Relaxed structures: Pm-3n Nb3Ge(110) on Fm-3m Cu(100)

1 cell of Nb3Ge(110) on 6 of Cu(100), with [001] along [011]; the film is strained by +4.3% and −1.7% in the plane and −0.9% along its normal. The learned potential PET-MAD placed the film on the substrate, for up to three pairs of terminations. DFT then relaxed up to 6 Å on each side of the interface, with the rest of the substrate held and the rest of the film rigid, and the same atoms of each slab alone.

The interface (42 Cu, 8 Ge and 24 Nb atoms), relaxed in r2SCAN+rVV10:
74
Lattice="5.0479 0 0 0 7.5718 0 0 0 40.32" pbc="T T F"
Cu 0 2.523 7.431
Cu 2.524 2.523 7.431
Cu 0 5.047 7.431
Cu 2.524 5.047 7.431
Cu 0 7.57 7.431
Cu 2.524 7.57 7.431
Cu 1.261 1.261 9.149
Cu 3.785 1.261 9.149
Cu 1.261 3.784 9.149
Cu 3.785 3.784 9.149
Cu 1.261 6.308 9.149
Cu 3.785 6.308 9.149
Cu 0.001 0.001 10.926
Cu 2.525 0.001 10.926
Cu 0.001 2.525 10.926
Cu 2.525 2.525 10.926
Cu 0.001 5.049 10.926
Cu 2.525 5.049 10.926
Cu 1.262 1.262 12.68
Cu 3.786 1.262 12.68
Cu 1.262 3.786 12.68
Cu 3.786 3.786 12.68
Cu 1.262 6.31 12.68
Cu 3.786 6.31 12.68
Cu 0 2.534 14.396
Cu 2.524 2.533 14.397
Cu 2.525 7.561 14.398
Cu 5.047 7.561 14.397
Cu 2.524 5.047 14.646
Cu 5.046 5.047 14.645
Cu 1.26 3.469 16.314
Cu 3.785 3.456 16.327
Cu 1.261 6.631 16.322
Cu 3.785 6.627 16.32
Cu 2.518 1.261 16.442
Cu 5.047 1.261 16.438
Cu 2.522 5.044 17.679
Cu 5.047 5.044 17.679
Cu 1.256 0.627 18.375
Cu 3.786 1.865 18.377
Cu 1.26 3.119 18.861
Cu 3.784 6.95 18.872
Nb 3.784 4 19.805
Nb 1.26 6.069 19.81
Nb 2.521 1.249 20.724
Nb 5.046 1.247 20.726
Nb 1.26 4.155 21.494
Nb 3.784 5.91 21.497
Ge 3.784 3.149 22.489
Ge 1.261 6.919 22.488
Nb 3.784 0.309 23.295
Nb 1.261 2.187 23.296
Nb 2.522 5.034 24.229
Nb 5.046 5.034 24.229
Nb 1.262 0.322 25.113
Nb 3.783 2.174 25.12
Ge 1.26 3.142 26.006
Ge 3.784 6.927 26.008
Nb 3.786 4.104 26.899
Nb 1.259 5.966 26.895
Nb 2.523 1.247 27.805
Nb 5.045 1.25 27.806
Nb 1.261 4.123 28.741
Nb 3.783 5.953 28.741
Ge 3.783 3.164 29.58
Ge 1.258 6.913 29.578
Nb 3.783 0.43 30.479
Nb 1.26 2.076 30.479
Nb 0.001 5.043 31.42
Nb 2.524 5.039 31.42
Nb 1.265 0.188 32.319
Nb 3.783 2.333 32.318
Ge 1.261 3.069 32.946
Ge 3.789 7.02 32.945

The strained slab of Pm-3n Nb3Ge(110) alone (8 Ge and 24 Nb atoms), relaxed in r2SCAN+rVV10:
32
Lattice="5.0479 0 0 0 7.5718 0 0 0 26.88" pbc="T T F"
Nb 3.783 3.821 6.924
Nb 1.259 6.236 6.923
Nb 0 1.242 7.826
Nb 2.524 1.243 7.826
Nb 1.26 4.16 8.4
Nb 3.784 5.896 8.4
Ge 3.784 3.161 9.541
Ge 1.26 6.894 9.538
Nb 3.784 0.307 10.34
Nb 1.26 2.177 10.34
Nb 2.523 5.028 11.26
Nb 5.046 5.029 11.26
Nb 1.262 0.316 12.141
Nb 3.784 2.167 12.148
Ge 1.261 3.135 13.034
Ge 3.784 6.921 13.036
Nb 3.786 4.098 13.927
Nb 1.26 5.959 13.923
Nb 2.524 1.241 14.833
Nb 5.045 1.244 14.834
Nb 1.262 4.117 15.769
Nb 3.783 5.947 15.769
Ge 3.784 3.157 16.608
Ge 1.259 6.907 16.606
Nb 3.784 0.424 17.507
Nb 1.261 2.07 17.507
Nb 0.002 5.036 18.448
Nb 2.525 5.033 18.448
Nb 1.266 0.182 19.347
Nb 3.783 2.327 19.346
Ge 1.262 3.063 19.974
Ge 3.79 7.014 19.973

The interface (42 Cu, 8 Ge and 24 Nb atoms), relaxed in r2SCAN+rVV10:
74
Lattice="5.0479 0 0 0 7.5718 0 0 0 40.32" pbc="T T F"
Cu 0 2.523 7.309
Cu 2.524 2.523 7.309
Cu 0 5.047 7.309
Cu 2.524 5.047 7.309
Cu 0 7.57 7.309
Cu 2.524 7.57 7.309
Cu 1.261 1.261 9.027
Cu 3.785 1.261 9.027
Cu 1.261 3.784 9.027
Cu 3.785 3.784 9.027
Cu 1.261 6.308 9.027
Cu 3.785 6.308 9.027
Cu 0.001 0.001 10.805
Cu 2.525 0.001 10.805
Cu 0.001 2.525 10.805
Cu 2.525 2.525 10.805
Cu 0.001 5.049 10.805
Cu 2.525 5.049 10.805
Cu 1.262 1.262 12.559
Cu 3.786 1.262 12.559
Cu 1.262 3.786 12.559
Cu 3.786 3.786 12.559
Cu 1.262 6.31 12.559
Cu 3.786 6.31 12.559
Cu 0.009 0.015 14.342
Cu 2.51 0.017 14.327
Cu 2.506 5.045 14.303
Cu 5.047 5.044 14.305
Cu 0.019 2.51 14.369
Cu 2.532 2.512 14.365
Cu 3.737 6.335 16.017
Cu 1.276 3.828 16.127
Cu 3.792 3.839 16.054
Cu 1.23 6.243 16.094
Cu 1.32 1.215 16.193
Cu 3.809 1.24 16.161
Cu 0.043 2.658 17.804
Cu 2.583 2.672 17.822
Cu 0.078 7.41 17.844
Cu 4.153 5.185 18.06
Cu 2.443 7.011 18.072
Cu 1.422 4.568 18.953
Ge 3.768 1.014 19.32
Nb 1.274 1.524 19.909
Nb 3.925 3.684 20.023
Nb 0.108 6.464 20.604
Nb 2.619 6.432 20.828
Nb 1.364 3.554 21.609
Nb 3.862 1.825 21.791
Ge 1.341 0.778 22.613
Ge 3.877 4.614 22.648
Nb 1.347 5.53 23.424
Nb 3.878 7.377 23.465
Nb 0.086 2.7 24.391
Nb 2.611 2.692 24.407
Nb 3.876 5.558 25.266
Nb 1.349 7.41 25.273
Ge 3.874 0.806 26.16
Ge 1.35 4.592 26.162
Nb 3.873 3.63 27.049
Nb 1.352 1.769 27.053
Nb 0.088 6.492 27.929
Nb 2.612 6.493 27.929
Nb 3.875 1.745 28.901
Nb 1.349 3.599 28.886
Ge 1.35 0.81 29.695
Ge 3.873 4.601 29.679
Nb 1.35 5.653 30.594
Nb 3.875 7.334 30.785
Nb 0.093 2.723 31.474
Nb 2.607 2.736 31.473
Nb 1.347 7.458 32.325
Nb 3.874 5.261 32.4
Ge 1.351 4.673 33.063

The strained slab of Pm-3n Nb3Ge(110) alone (8 Ge and 24 Nb atoms), relaxed in r2SCAN+rVV10:
32
Lattice="5.0479 0 0 0 7.5718 0 0 0 26.88" pbc="T T F"
Ge 3.877 0.752 6.513
Nb 1.353 1.388 7.204
Nb 3.876 3.632 7.298
Nb 0.101 6.438 8.141
Nb 2.604 6.436 8.14
Nb 1.352 3.543 8.815
Nb 3.877 1.835 8.977
Ge 1.352 0.794 9.902
Ge 3.877 4.565 9.923
Nb 1.353 5.531 10.729
Nb 3.875 7.384 10.748
Nb 0.096 2.687 11.662
Nb 2.609 2.687 11.661
Nb 3.878 5.55 12.547
Nb 1.351 7.401 12.554
Ge 3.876 0.797 13.44
Ge 1.352 4.583 13.442
Nb 1.354 1.76 14.333
Nb 3.876 3.621 14.329
Nb 0.09 6.483 15.209
Nb 2.615 6.485 15.21
Nb 3.877 1.736 16.182
Nb 1.351 3.591 16.166
Ge 1.352 0.801 16.976
Ge 3.875 4.592 16.959
Nb 1.352 5.645 17.874
Nb 3.877 7.325 18.066
Nb 0.095 2.715 18.754
Nb 2.609 2.727 18.753
Nb 1.349 7.449 19.606
Nb 3.876 5.253 19.68
Ge 1.353 4.664 20.343

The interface (42 Cu, 8 Ge and 24 Nb atoms), relaxed in r2SCAN+rVV10:
74
Lattice="5.0479 0 0 0 7.5718 0 0 0 38.4" pbc="T T F"
Cu 0 2.523 6.617
Cu 2.524 2.523 6.617
Cu 0 5.047 6.617
Cu 2.524 5.047 6.617
Cu 0 7.57 6.617
Cu 2.524 7.57 6.617
Cu 1.261 1.261 8.335
Cu 3.785 1.261 8.335
Cu 1.261 3.784 8.335
Cu 3.785 3.784 8.335
Cu 1.261 6.308 8.335
Cu 3.785 6.308 8.335
Cu 0.001 0.001 10.112
Cu 2.525 0.001 10.112
Cu 0.001 2.525 10.112
Cu 2.525 2.525 10.112
Cu 0.001 5.049 10.112
Cu 2.525 5.049 10.112
Cu 1.262 1.262 11.866
Cu 3.786 1.262 11.866
Cu 1.262 3.786 11.866
Cu 3.786 3.786 11.866
Cu 1.262 6.31 11.866
Cu 3.786 6.31 11.866
Cu 0.003 2.526 13.636
Cu 2.521 2.525 13.636
Cu 2.527 7.57 13.636
Cu 5.045 7.57 13.636
Cu 0.001 5.048 13.653
Cu 2.525 5.048 13.653
Cu 1.263 1.251 15.399
Cu 3.786 1.273 15.399
Cu 1.262 3.787 15.425
Cu 3.786 3.778 15.421
Cu 1.262 6.317 15.421
Cu 3.787 6.309 15.425
Cu 2.579 0.051 17.201
Cu 4.995 0.051 17.202
Cu 0.055 2.472 17.202
Cu 2.471 2.473 17.201
Cu 0.001 5.048 17.201
Cu 2.525 5.048 17.202
Ge 3.786 3.438 18.901
Ge 1.264 6.657 18.901
Nb 1.262 3.922 19.445
Nb 3.788 6.173 19.445
Nb 0.002 1.262 20.276
Nb 2.526 1.262 20.291
Nb 3.788 4.233 21.349
Nb 1.264 5.862 21.35
Ge 1.264 3.118 22.19
Ge 3.788 6.977 22.189
Nb 1.264 0.364 23.023
Nb 3.788 2.16 23.024
Nb 0.003 5.048 23.96
Nb 2.524 5.051 23.961
Nb 3.789 0.337 24.864
Nb 1.263 2.188 24.871
Ge 3.788 3.156 25.757
Ge 1.263 6.942 25.759
Nb 3.787 5.98 26.647
Nb 1.265 4.119 26.651
Nb 0.003 1.263 27.539
Nb 2.526 1.264 27.539
Nb 3.788 4.102 28.494
Nb 1.262 5.999 28.498
Ge 1.263 3.147 29.248
Ge 3.787 6.955 29.248
Nb 1.263 0.418 30.357
Nb 3.788 2.117 30.36
Nb 5.044 5.045 30.976
Nb 2.525 5.058 30.978
Nb 3.782 0.137 31.888
Nb 1.263 2.401 31.886

The strained slab of Pm-3n Nb3Ge(110) alone (8 Ge and 24 Nb atoms), relaxed in r2SCAN+rVV10:
32
Lattice="5.0479 0 0 0 7.5718 0 0 0 26.88" pbc="T T F"
Ge 3.794 3.326 6.928
Ge 1.268 6.768 6.929
Nb 1.27 3.98 7.542
Nb 3.792 6.114 7.543
Nb 0.007 1.262 8.381
Nb 2.531 1.261 8.38
Nb 3.792 4.225 9.416
Nb 1.267 5.867 9.418
Ge 1.268 3.123 10.279
Ge 3.792 6.968 10.278
Nb 1.269 0.351 11.117
Nb 3.791 2.171 11.117
Nb 0.007 5.044 12.049
Nb 2.529 5.047 12.049
Nb 3.793 0.333 12.953
Nb 1.267 2.184 12.96
Ge 3.792 3.152 13.846
Ge 1.268 6.938 13.848
Nb 1.27 4.115 14.739
Nb 3.791 5.976 14.735
Nb 0.007 1.259 15.628
Nb 2.53 1.26 15.628
Nb 3.792 4.098 16.582
Nb 1.267 5.995 16.586
Ge 1.268 3.143 17.337
Ge 3.791 6.951 17.337
Nb 1.267 0.414 18.446
Nb 3.792 2.113 18.449
Nb 0 5.041 19.064
Nb 2.53 5.054 19.066
Nb 3.787 0.133 19.976
Nb 1.267 2.397 19.975
